Relaxed structures: BeTi on amorphous HfSiO4

The learned potential PET-MAD made the oxide and the electrode by melting and quenching. DFT then relaxed the atoms toward forces of 0.1 eV/Å.

A periodic stack of oxide and electrode (Be47Hf19O76Si19Ti47), relaxed in r2SCAN:
208
Lattice="10.5 0 0 0 10.5 0 0 0 26.4956" pbc="T T T"
O 1.35 1.566 0.059
O 2.48 9.738 0.237
Si 10.465 2.386 0.402
O 7.686 8.036 0.435
O 5.551 9.777 0.689
Hf 9.704 8.815 0.813
O 6.122 5.513 0.938
Hf 6.113 1.457 1.232
O 0.094 7.134 1.207
O 4.218 7.317 1.215
Si 6.837 9.072 1.386
O 3.926 1.417 1.537
O 3.484 4.753 1.638
O 7.831 10.379 1.574
Si 4.667 5.853 1.673
Hf 2.045 0.324 1.874
O 10.41 2.322 2.009
O 8.77 5.345 1.966
O 0.04 10.184 2.046
O 5.555 3.179 2.187
O 7.742 2.332 2.454
Si 9.866 6.418 2.479
Hf 7.197 4.356 2.6
Hf 3.674 3.044 2.687
O 6.605 8.492 2.878
O 9.084 7.83 2.969
O 2.755 9.392 2.965
Hf 9.197 1.054 3.066
O 5.208 5.752 3.266
O 2.187 1.609 3.539
O 0.293 5.838 3.638
Si 7.879 8.421 3.926
O 8.311 9.93 4.348
O 4.326 2.375 4.497
O 7.542 4.732 4.479
Si 3.029 8.876 4.478
O 4.329 7.892 4.563
Si 4.417 6.277 4.658
Si 3.13 1.379 4.908
O 9.675 1.652 4.903
O 3.032 5.525 4.872
O 7.55 7.339 5.059
O 1.805 8.067 5.087
O 3.408 10.303 5.261
Hf 1.061 6.211 5.416
Si 7.209 5.848 5.59
O 5.548 5.916 5.803
O 2.287 1.853 6.205
O 10.026 7.114 6.204
Ti 8.474 0.388 6.272
Hf 0.342 2.328 6.477
O 0.532 4.404 6.523
O 7.584 1.91 7.118
O 7.626 5.416 7.094
Ti 9.641 8.312 7.533
Ti 2.749 0.549 7.827
Be 0.204 0.18 8.016
Ti 5.716 5.971 7.966
Ti 7.194 3.574 8.15
Be 7.565 9.601 8.09
Ti 5.978 1.036 8.162
Si 0.273 4.511 8.343
Ti 5.119 8.707 8.457
Ti 4.471 3.318 8.735
Ti 8.664 1.225 8.807
Be 1.344 8.991 8.854
Be 0.589 2.29 9.098
Ti 8.505 5.909 9.099
Be 7.378 8.017 9.241
Ti 3.76 6.468 9.712
Be 2.672 1.947 9.828
Be 2.011 4.277 9.85
Be 9.164 3.426 9.908
Ti 0.627 6.625 9.882
Be 1.158 0.381 9.993
Be 5.826 4.676 10.089
Ti 9.591 9.044 10.067
Be 6.321 6.6 10.157
Ti 3.368 9.581 10.188
Be 4.577 1.241 10.257
Ti 6.955 10.118 10.539
Ti 6.775 2.411 10.617
Be 5.325 8.192 10.899
Be 1.243 2.639 11.134
Ti 9.601 1.173 11.307
Be 7.679 7.532 11.394
Ti 3.876 3.505 11.521
Ti 7.882 4.883 11.585
Ti 1.256 8.823 11.782
Ti 10.494 4.441 11.938
Ti 2.474 6.056 11.911
Ti 2.552 1.011 12.174
Ti 5.533 5.891 12.424
Be 3.757 8.316 12.365
Ti 10.119 6.869 12.546
Ti 5.091 0.199 12.61
Be 7.484 1.025 12.708
Ti 8.855 9.306 12.731
Be 6.183 8.456 12.757
Be 0.273 2.264 13.082
Be 8.605 2.865 13.104
Be 6.427 3.155 13.091
Be 2.003 3.475 13.206
Be 0.599 0.15 13.337
Be 3.562 4.866 13.819
Be 2.004 7.45 13.884
Be 8.073 4.726 14.025
Be 1.456 5.384 14.142
Ti 4.158 2.298 14.231
Be 6.998 9.895 14.237
Ti 7.505 7.104 14.277
Ti 2.859 9.926 14.29
Ti 4.635 7.387 14.445
Be 0.246 8.867 14.436
Be 6.545 1.548 14.534
Ti 9.263 0.915 14.644
Be 1.54 1.639 14.659
Ti 10.224 3.913 14.932
Ti 5.743 4.661 15.144
Be 5.058 0.105 15.366
Be 2.262 3.538 15.449
Be 8.681 9.089 15.423
Ti 10.209 6.653 15.549
Be 1.884 8.26 15.831
Be 0.786 10.436 15.903
Be 6.285 8.82 15.985
Ti 8.04 2.873 16.109
Ti 3.119 5.968 16.108
Be 7.092 0.351 16.215
Be 7.969 5.361 16.174
Be 3.059 1.37 16.315
Be 5.612 2.03 16.52
Be 4.002 8.602 16.493
Be 8.04 7.458 16.698
Be 3.929 3.545 16.759
Be 9.307 0.217 16.994
Ti 0.312 2.147 16.986
Ti 5.636 6.827 17.098
Be 2.438 9.855 17.107
Ti 1.153 4.866 17.181
Ti 10.326 8.458 17.256
Be 7.781 9.364 17.565
Ti 6.343 4.175 17.812
Ti 5.295 10.134 17.976
Ti 9.118 4.145 18.257
Ti 2.399 7.607 18.26
Ti 7.607 1.428 18.36
Ti 0.692 10.228 18.773
O 6.087 6.376 19.004
O 4.473 0.618 19.598
O 5.772 8.857 19.812
O 5.8 4.016 19.918
O 2.575 6.663 20.084
Hf 4.416 5.529 20.167
Si 6.457 7.448 20.198
O 8.657 3.817 20.3
O 7.105 1.779 20.406
O 1.885 0.267 20.485
O 10.05 9.597 20.46
O 8.032 7.636 20.581
Si 3.321 0.987 20.654
Si 7.085 3.404 20.652
Hf 6.105 0.059 20.805
O 0.035 7.046 20.989
O 3.299 2.521 21.092
Si 9.454 8.217 21.061
Si 1.454 6.304 21.23
O 1.166 4.735 21.295
O 5.532 6.752 21.343
O 0.71 2.23 21.825
O 4.181 0.23 21.967
Hf 0.383 0.263 22.014
O 3.784 4.953 22.012
Hf 9.353 2.911 22.159
O 7.142 3.642 22.264
O 6.923 9.591 22.399
Hf 2.225 3.508 22.499
O 2.01 6.833 22.685
O 9.404 8.693 22.687
O 1.457 9.51 23.343
Si 4.099 0.839 23.512
Si 7.938 8.989 23.482
O 5.304 1.868 23.617
O 10.312 3.931 23.629
O 2.648 1.599 23.68
Hf 3.798 5.952 23.819
O 8.294 2.172 23.912
O 0.026 0.908 24.105
O 7.649 7.575 24.166
Hf 0.924 7.705 24.23
Hf 6.563 3.243 24.265
O 2.706 4.482 24.262
O 5.599 5.006 24.47
Si 9.041 0.998 24.724
O 8.225 10.098 24.664
O 3.913 10.196 24.657
O 10.279 6.23 24.89
Hf 1.758 0.182 25.018
Si 9.797 4.695 24.96
O 5.162 7.367 25.039
O 8.127 4.736 25.076
O 2.647 7.402 25.105
Hf 6.838 6.368 25.5
O 0.216 9.11 25.645
O 6.422 2.313 26.098
Hf 4.036 8.558 26.181
O 9.257 1.436 26.278
O 10.358 3.861 26.258

A periodic stack of oxide and electrode (Be47Hf19O76Si19Ti47), relaxed in r2SCAN:
208
Lattice="10.5 0 0 0 10.5 0 0 0 26.1849" pbc="T T T"
O 1.82 7.645 0.131
O 4.545 8.441 0.086
O 1.376 4.31 0.211
O 3.815 5.357 0.302
O 9.041 0.749 0.473
O 4.924 0.584 0.666
O 3.63 2.791 0.729
Si 2.817 4.248 0.902
Hf 9.069 7.477 1.07
Hf 1.172 9.441 1.065
O 7.285 8.159 1.261
O 9.72 3.063 1.431
Hf 5.672 9.236 1.487
O 9.444 5.505 1.607
Si 9.644 1.482 1.788
O 0.499 0.686 2.154
Hf 4.964 2.026 2.195
O 2.729 4.505 2.507
O 10.247 8.38 2.507
O 6.404 0.469 2.587
O 2.418 9.467 2.609
O 6.085 3.553 2.836
O 8.683 1.6 3.144
O 4.786 8.552 3.094
Hf 9.59 4.145 3.194
O 3.524 1.735 3.339
O 0.984 2.861 3.704
O 8.327 9.579 3.748
Si 7.557 0.493 3.752
Si 3.369 8.863 3.81
Si 1.883 4.224 3.851
O 7.967 5.188 3.857
Hf 1.817 0.795 4.038
O 0.58 5.268 3.96
Si 9.796 8.92 4.02
Si 6.537 4.441 4.121
O 2.637 7.529 4.436
O 0.333 9.979 4.618
O 5.307 5.349 4.664
O 3.285 10.092 4.834
O 6.837 0.817 5.119
O 2.89 4.333 5.112
O 9.645 7.742 5.123
O 6.903 3.441 5.347
O 9.457 3.706 5.508
Si 4.205 5.026 5.821
Hf 9.667 5.788 5.837
O 1.6 1.54 5.952
Si 2.392 7.225 6.018
Hf 5.846 2.014 6.366
Be 8.08 3.63 6.426
O 1.04 6.412 6.492
O 3.702 6.41 6.491
Ti 10.459 2.513 6.794
O 2.08 8.623 6.775
O 4.834 4.059 6.985
Ti 10.491 8.543 7.058
O 4.029 1.567 7.244
Si 2.352 1.329 7.43
Be 8.376 6.186 7.998
Be 9.85 0.2 8.306
Ti 7.54 1.606 8.527
Be 9.182 4.11 8.526
Ti 6.487 4.464 8.5
Ti 0.414 6.165 8.514
Ti 2.634 9.013 8.575
Be 4.672 0.916 8.708
Ti 3.734 3.319 8.712
Be 1.249 3.364 8.723
Be 5.747 9.438 8.955
Be 10.018 2.157 9.149
Ti 8.236 8.939 9.252
Be 6.53 7.05 9.492
Ti 1.645 0.831 9.608
Be 2.13 4.968 9.877
Be 4.533 7.858 9.86
Ti 0.287 8.769 9.889
Be 5.593 2.784 10.203
Be 2.421 7.111 10.276
Be 4.187 9.924 10.257
Be 9.427 0.524 10.366
Ti 8.343 5.572 10.423
Be 6.07 0.545 10.453
Ti 8.092 2.869 10.563
Ti 4.54 5.423 10.568
Be 3.935 1.539 10.666
Be 2.238 3.028 10.87
Ti 10.482 4.099 10.899
Be 0.514 6.403 10.922
Be 6.156 8.78 11.027
Be 2.346 9.463 11.172
Be 0.345 1.783 11.253
Be 6.3 4.213 11.713
Ti 8.988 7.805 11.698
Be 2.257 1.13 12.084
Ti 7.926 10.221 12.161
Ti 6.603 6.56 12.285
Ti 3.933 7.767 12.279
Be 1.168 7.867 12.291
Be 9.225 1.794 12.372
Ti 2.209 5.344 12.416
Ti 4.598 0.008 12.597
Ti 6.498 1.989 12.598
Ti 0.18 10.243 12.711
Ti 3.928 3.022 12.77
Ti 8.417 4.058 13.039
Be 4.52 5.517 13.042
Ti 10.245 5.831 13.29
Be 2.4 9.404 13.286
Ti 0.859 3.023 13.372
Be 6.273 8.62 13.431
Be 6.631 0.067 14.228
Ti 5.962 4.115 14.342
Ti 9.122 8.368 14.267
Ti 2.375 1 14.578
Ti 8.908 1.284 14.63
Be 3.268 4.674 14.628
Ti 1.889 7.113 14.626
Ti 7.375 6.11 15.015
Ti 4.231 9.348 14.954
Be 1.049 9.481 15.046
Ti 5.053 1.689 15.199
Be 1.144 4.649 15.292
Ti 4.596 6.761 15.329
Be 9.462 3.828 15.464
Be 0.515 2.325 15.823
Be 9.899 5.949 15.836
Ti 6.977 8.858 15.822
Be 7.394 2.997 15.998
Be 0.193 7.951 16.104
Be 7.236 0.798 16.445
Ti 2.892 2.961 16.394
Be 2.585 5.543 16.655
Ti 9.481 10.004 16.668
Be 3.492 0.602 16.786
Be 8.718 7.492 16.831
Be 1.305 0.561 16.887
Ti 5.364 4.716 16.925
Ti 2.585 8.582 16.966
Be 5.414 10.448 16.992
Be 5.035 8.43 17.304
Be 6.504 6.879 17.415
Ti 9.227 2.038 17.477
Ti 8.224 4.853 17.615
Ti 0.462 4.126 17.684
Ti 5.614 2.284 17.864
Ti 0.492 6.606 17.963
Be 0.599 9.115 18.043
Ti 4.034 6.47 18.426
Ti 7.231 9.514 18.362
O 1.601 8.195 18.853
Si 9.561 10.329 19.185
O 10.019 1.489 19.346
O 4.926 2.839 19.741
O 8.065 4.837 19.667
O 0.294 3.821 19.821
Hf 5.981 4.696 19.902
O 10.19 6.685 19.895
Si 9.649 5.112 20.014
O 8.133 10.012 20.124
O 2.195 2.128 20.163
Si 0.575 2.275 20.345
O 4.414 6.045 20.394
O 10.428 9.736 20.59
Si 3.754 2.192 20.689
Hf 0.924 8.011 20.807
O 4.159 0.67 21.054
O 2.84 8.485 21.342
O 0.033 1.642 21.734
O 9.719 5.059 21.703
O 1.654 6.13 21.701
O 6.448 4.771 21.945
O 3.833 3.134 22.007
Hf 3.611 6.711 22.094
Hf 8.847 9.723 22.103
Hf 3.722 9.939 22.45
O 7.176 0.301 22.523
Si 0.629 5.08 22.499
O 1.265 3.624 22.594
O 7.752 8.103 22.58
O 10.465 8.345 22.722
O 5.036 8.249 22.771
O 2.268 0.362 23.342
Hf 0.909 1.855 23.486
Si 3.821 3.65 23.535
O 3.7 5.288 23.553
Si 6.489 8.036 23.578
O 2.547 7.668 23.85
O 9.641 0.31 23.888
Hf 6.639 4.732 23.855
Si 6.542 0.313 23.986
O 4.901 0.497 23.969
O 0.497 5.603 24.031
O 5.234 3.373 24.293
O 2.747 2.736 24.379
O 6.218 6.645 24.369
Hf 0.491 7.626 24.54
O 6.699 9.299 24.622
O 7.387 1.385 24.873
O 8.222 4.264 24.865
O 10.082 2.48 24.961
Si 9.002 1.224 25.089
Hf 3.598 1.204 25.487
O 9.47 6.569 25.526
Hf 3.539 7.025 25.505
Hf 9.915 4.57 25.907
O 2.041 0.225 26.021
O 10.126 8.849 26.044

A periodic stack of oxide and electrode (Be47Hf19O76Si19Ti47), relaxed in r2SCAN:
208
Lattice="10.5 0 0 0 10.5 0 0 0 25.9836" pbc="T T T"
O 5.343 9.798 0.252
Hf 9.965 6.501 0.504
Hf 0.812 3.243 0.655
O 0.914 7.863 0.655
O 9.433 2.436 0.93
Si 1.903 9.119 0.883
Hf 4.49 5.577 1.122
O 7.786 10.186 1.054
O 5.601 7.249 1.155
Si 4.901 8.712 1.402
O 3.312 8.661 1.531
O 8.608 7.333 1.595
O 7.062 2.569 1.894
O 0.156 4.91 1.986
O 1.258 10.137 1.989
O 2.023 2.637 2.056
O 4.58 3.577 2.321
O 4.104 1.041 2.744
Hf 8.582 1.212 2.722
O 3.486 6.03 2.72
Si 3.394 2.469 2.842
Hf 7.68 8.596 2.775
O 5.552 9.116 2.845
Si 6.1 3.345 2.959
O 9.467 9.563 3.082
O 6.693 4.843 3.167
Si 0.443 10.163 3.385
Si 0.205 5.217 3.591
O 7.283 0.068 3.709
O 10.484 1.21 3.708
O 1.131 6.536 3.807
O 9.21 5.424 4.102
Si 2.75 6.496 4.064
Hf 5.319 0.325 4.166
O 5.85 2.424 4.235
O 7.332 7.198 4.194
Si 7.618 5.616 4.322
O 8.459 2.376 4.372
O 3.116 2.795 4.419
O 0.836 4.061 4.588
O 3.244 7.913 4.629
O 1.202 9.528 4.639
Be 9.801 1.935 5.055
O 3.014 5.363 5.211
Si 2.315 3.9 5.301
Si 2.574 9.159 5.425
O 3.615 10.4 5.383
O 7.363 4.746 5.689
O 5.83 0.82 6.121
Hf 7.086 2.497 6.138
O 2.569 3.38 6.812
Hf 4.061 1.659 6.937
O 2.215 8.782 6.977
O 5.289 3.472 7.078
Ti 9.185 4.298 7.069
Be 9.831 1.792 7.298
Ti 6.582 5.267 7.555
Ti 6.779 8.375 7.723
Be 8.902 10.33 7.924
Ti 1.262 10.348 8.106
Ti 3.821 4.779 8.243
Be 8.076 2.25 8.419
Ti 1.399 7.275 8.438
Ti 3.743 8.964 8.477
Ti 1.578 2.941 8.607
Be 4.99 6.921 8.554
Ti 6.433 0.442 8.799
Be 9.776 3.04 9.043
Be 10.402 5.062 8.996
Ti 8.469 6.773 9.022
Ti 5.763 2.937 9.069
Be 10.089 8.801 9.122
Be 8.136 4.376 9.315
Be 8.04 9.188 9.526
Ti 3.435 1.008 9.566
Be 1.779 5.138 9.83
Ti 9.956 0.742 10.032
Ti 5.953 5.422 10.204
Ti 5.72 8.669 10.35
Ti 1.653 9.043 10.515
Ti 3.45 6.853 10.568
Ti 3.505 3.668 10.749
Ti 7.878 2.476 10.916
Ti 10.488 6.708 11.094
Be 9.323 8.897 11.092
Ti 0.148 3.641 11.216
Be 7.696 10.438 11.234
Ti 5.47 1 11.37
Be 8.317 5.258 11.45
Be 7.751 7.531 11.473
Ti 1.712 1.206 11.74
Be 3.767 9.626 11.702
Be 1.979 5.318 11.95
Be 0.161 9.899 12.19
Be 5.794 6.751 12.289
Be 9.611 1.374 12.467
Be 4.117 5.393 12.493
Be 3.752 2.09 12.627
Ti 6.107 3.863 12.552
Be 1.912 7.338 12.629
Be 2.123 3.536 13.089
Ti 6.115 9.255 13.072
Be 2.057 9.497 13.119
Be 7.387 1.419 13.169
Ti 8.666 3.639 13.304
Ti 8.557 9.67 13.473
Ti 0.058 5.259 13.644
Be 3.981 0.138 13.678
Ti 4.043 7.95 13.742
Be 5.409 1.807 13.82
Be 0.389 2.534 13.894
Ti 7.793 6.627 13.881
Ti 10.447 7.985 13.899
Be 0.476 0.328 13.999
Be 4.074 3.611 14.064
Be 2.322 1.632 14.172
Be 5.273 5.662 14.292
Ti 2.697 5.771 14.481
Be 9.074 1.388 14.886
Be 2.385 10.308 15.149
Ti 6.879 3.239 15.322
Ti 6.54 0.346 15.425
Be 6.115 8.03 15.376
Be 9.886 3.524 15.54
Be 10.121 9.802 15.622
Ti 1.968 3.577 15.738
Ti 1.998 7.989 15.69
Be 8.109 8.723 15.692
Be 4.418 9.417 15.719
Be 8.905 5.431 15.802
Be 6.544 5.663 15.941
Ti 4.087 1.537 15.977
Be 0.64 5.721 15.987
Be 4.586 6.788 16.268
Ti 0.65 1.453 16.412
Ti 4.488 4.099 16.426
Ti 10.004 7.712 16.865
Be 8.714 2.451 16.951
Ti 8.573 0.056 17.375
Be 6.216 9.415 17.357
Be 7.823 4.456 17.494
Ti 2.516 5.725 17.544
Ti 7.428 7.101 17.474
Ti 6.096 1.96 17.843
Ti 10.491 4.312 17.861
Ti 2.808 2.937 18.247
Ti 5.614 5.183 18.347
O 1.756 4.4 18.933
O 0.061 8.422 19.032
Si 1.044 7.052 19.172
O 5.392 1.047 19.424
O 7.919 7.339 19.472
Si 7.187 8.87 19.489
O 8.566 9.952 19.478
O 10.355 5.801 19.678
Hf 8.264 5.352 19.854
O 2.856 1.393 20.005
O 6.184 5.155 20.24
Si 9.974 9.466 20.171
O 0.511 0.195 20.395
Si 4.243 0.5 20.369
O 3.766 9.451 20.418
O 0.775 2.842 20.666
Si 1.444 1.413 20.844
O 1.561 7.268 20.838
Hf 1.256 4.775 20.976
O 3.244 4.797 21.122
O 6.688 8.991 21.093
O 8.639 4.058 21.595
O 9.702 8.766 21.592
Hf 5.01 4.955 21.847
Hf 3.209 8.11 21.761
O 4.555 0.845 21.955
O 7.721 1.43 22.084
O 4.827 6.959 22.139
O 10.279 5.9 22.326
O 1.932 1.405 22.494
Si 8.641 2.682 22.453
O 5.931 3.34 22.62
O 1.838 9.323 22.741
O 10.059 2.022 22.837
Hf 6.295 8.259 22.846
Hf 0.334 7.755 22.858
O 1.427 3.982 23.039
Hf 6.03 1.528 23.084
O 7.226 6.469 23.077
O 2.168 6.887 23.269
O 4.412 9.152 23.337
Si 0.992 2.473 23.39
Hf 8.761 5.437 23.61
Hf 3.052 0.018 23.833
O 4.081 4.502 23.797
O 8.286 3.363 23.948
O 7.051 9.456 24.317
O 4.275 1.848 24.455
Hf 2.368 5.396 24.504
O 9.725 7.135 24.485
O 1.172 2.149 24.945
Si 4.349 3.392 24.995
O 6.883 1.359 25.141
O 0.67 4.941 25.503
O 2.243 9.924 25.493
O 8.472 5.075 25.73
Si 6.835 10.288 25.721
O 5.697 3.921 25.806
O 3.402 6.433 25.808
Hf 7.735 3.205 25.948
O 3.12 3.844 25.975

A periodic stack of oxide and electrode (Be47Hf19O76Si19Ti47), relaxed in r2SCAN:
208
Lattice="10.5 0 0 0 10.5 0 0 0 26.4935" pbc="T T T"
O 8.749 2.22 0.068
O 3.363 3.624 0.085
O 5.448 5.807 0.081
Hf 3.49 5.527 0.198
Si 10.322 2.032 0.31
O 9.284 6.792 0.36
O 0.184 0.459 0.514
O 3.223 10.389 0.509
Hf 4.493 1.849 0.582
O 6.183 2.871 0.69
Si 7.726 2.985 1.071
O 1.439 5.24 1.062
Hf 0.503 6.964 1.123
O 8.212 4.486 1.238
O 6.781 7.764 1.18
O 9.298 9.077 1.571
O 1.345 8.937 1.721
O 5.639 0.549 1.785
O 0.246 2.704 1.758
Si 0.044 10.029 1.841
Si 2.921 9.579 1.897
O 3.279 2.114 2.126
Hf 2.122 3.608 2.108
Hf 8.086 6.278 2.057
O 4.005 8.419 2.094
O 3.654 5.152 2.329
O 7.959 2.011 2.479
O 9.988 6.372 2.836
Si 6.517 1.243 2.937
O 0.033 0.344 3.211
O 2.694 10.401 3.261
Hf 5.532 8.486 3.396
O 7.139 5.211 3.504
O 7.576 7.802 3.657
O 6.918 10.39 3.82
Hf 9.992 2.208 3.878
O 5.83 2.335 3.851
O 1.183 3.726 3.937
Si 3.695 5.687 3.907
O 2.17 6.286 4.114
O 4.855 6.792 4.089
O 9.239 4.028 4.53
Hf 0.378 5.629 4.618
O 4.595 9.586 4.723
Si 3.272 0.017 4.79
O 3.86 4.369 4.878
Si 7.855 4.855 4.868
Si 8.463 7.85 5.021
O 10.022 8.255 4.995
O 8.848 0.842 5.144
O 3.486 1.58 5.223
Si 7.425 0.103 5.388
O 8.576 6.253 5.481
O 0.533 1.84 5.608
Hf 5.199 2.859 5.677
O 2.136 9.935 5.83
O 6.964 4.051 5.942
O 7.671 9.037 5.924
Hf 0.098 10.126 5.858
Hf 2.107 3.191 5.984
O 6.338 1 6.164
O 0.892 4.958 6.376
O 3.723 3.243 7.233
Ti 0.216 1.762 7.755
Be 0.674 4.612 7.935
Ti 7.377 3.658 7.957
Ti 2.103 10.16 7.976
Ti 6.376 1.259 8.157
Be 4.903 3.267 8.279
Be 4.526 7.545 8.288
Ti 7.508 9.134 8.545
Be 10.144 9.845 8.509
Be 9.084 5.425 8.728
Ti 0.375 7.402 8.781
Ti 2.529 2.932 8.905
Be 4.492 5.372 8.944
Ti 6.636 6.42 9.003
Be 8.632 0.918 9.054
Be 2.454 5.841 9.176
Be 2.7 8.109 9.281
Ti 4.738 9.829 9.329
Ti 9.698 3.03 9.763
Be 0.445 0.848 9.946
Be 5.857 4.088 9.919
Be 1.089 9.298 10.147
Be 2.55 0.696 10.337
Be 7.338 2.429 10.282
Be 7.869 4.698 10.308
Be 6.76 0.279 10.361
Be 4.261 6.99 10.378
Ti 8.665 7.226 10.427
Ti 0.361 5.306 10.478
Ti 4.703 1.939 10.666
Be 2.191 6.896 10.984
Ti 6.251 8.424 11.01
Ti 9.067 9.86 11.062
Ti 3.581 4.576 11.199
Ti 1.492 2.766 11.455
Ti 3.217 9.184 11.507
Ti 6.234 5.901 11.848
Be 6.43 3.462 11.876
Be 1.002 10.47 11.874
Be 5.326 0.02 12.034
Be 10.005 1.532 11.988
Ti 9.032 3.909 12.267
Ti 0.423 7.987 12.306
Be 3.22 0.96 12.622
Ti 7.482 1.259 12.669
Ti 3.964 7.373 12.927
Ti 1.248 5.321 13.091
Ti 8.628 6.545 13.199
Ti 7.295 9.043 13.392
Be 1.341 1.197 13.455
Be 4.554 5.036 13.557
Ti 5.254 2.225 13.79
Be 0.172 2.815 13.804
Ti 9.737 10.444 13.811
Ti 2.816 3.305 13.903
Ti 7.049 4.296 14.227
Ti 1.839 9.255 14.168
Ti 4.535 9.956 14.295
Be 9.599 4.517 14.582
Ti 6.018 6.707 14.662
Be 9.86 8.139 14.715
Be 2.825 1.051 14.959
Be 0.061 6.185 15.272
Ti 2.965 6.487 15.285
Ti 8.688 2.3 15.405
Be 0.731 1.334 15.453
Be 8.327 5.98 15.537
Be 4.738 4.355 15.608
Ti 6.912 0.169 15.714
Be 7.888 8.215 15.666
Be 4.069 2.375 15.863
Ti 1.344 3.946 15.963
Be 0.89 7.906 16.185
Be 6.147 2.575 16.299
Ti 5.011 8.406 16.393
Ti 9.66 10.027 16.616
Be 6.691 4.614 16.713
Ti 2.142 9.916 16.726
Be 9.406 7.265 16.86
Be 2.372 1.913 16.964
Ti 9.336 4.427 17.072
Be 4.932 5.966 17.092
Be 7.127 6.654 17.1
Ti 4.631 0.488 17.19
Be 0.944 6.082 17.253
Be 10.465 2.075 17.377
Be 2.933 5.325 17.496
Be 2.709 7.568 17.493
Ti 7.869 1.5 17.884
Ti 7.442 9.042 17.941
Ti 4.148 3.385 18.128
Be 0.513 8.218 18.135
Ti 1.328 3.815 18.798
Ti 1.625 1.098 19.091
Si 9.741 9.957 19.063
O 10.346 8.353 19.563
O 8.145 9.702 19.869
O 6.717 1.334 20.023
O 4.802 3.162 20.004
O 0.05 0.294 20.309
O 1.267 3.858 20.758
Si 5.998 2.546 20.926
O 5.753 9.462 20.921
Si 7.071 10.436 20.854
O 0.382 6.253 20.989
Si 0.48 7.823 20.976
O 2.416 1.121 21.072
Hf 3.082 3.078 21.281
O 7.186 3.572 21.322
O 1.866 8.604 21.256
Hf 1.145 10.349 21.909
O 3.67 4.854 22.086
O 10.038 8.577 22.119
O 5.195 2.003 22.228
O 7.523 0.368 22.331
O 4.646 7.31 22.291
Si 5.639 8.578 22.297
Hf 0.507 4.881 22.419
O 7.142 8.064 22.547
O 9.037 5.7 23.021
Si 4.531 5.837 22.991
Hf 7.623 4.181 23.118
O 1.787 3.322 23.231
O 9.802 3.319 23.257
O 5.978 5.278 23.426
Hf 8.811 7.645 23.412
O 0.642 0.901 23.529
O 5.145 9.639 23.461
O 1.088 6.373 23.675
Hf 6.413 0.977 23.928
Si 0.565 2.461 23.899
O 2.446 8.731 24.109
O 7.185 2.717 24.282
O 3.602 6.176 24.4
Si 2.224 7.158 24.463
O 9.634 8.676 24.893
O 4.64 1.089 25.146
Hf 3.895 9.699 25.096
O 7.262 7.46 25.205
O 7.283 10.375 25.387
O 0.621 2.611 25.537
O 4.828 8.247 25.919
O 2.061 7.104 26.101
Hf 8.315 8.953 26.241
Si 6.046 7.253 26.26
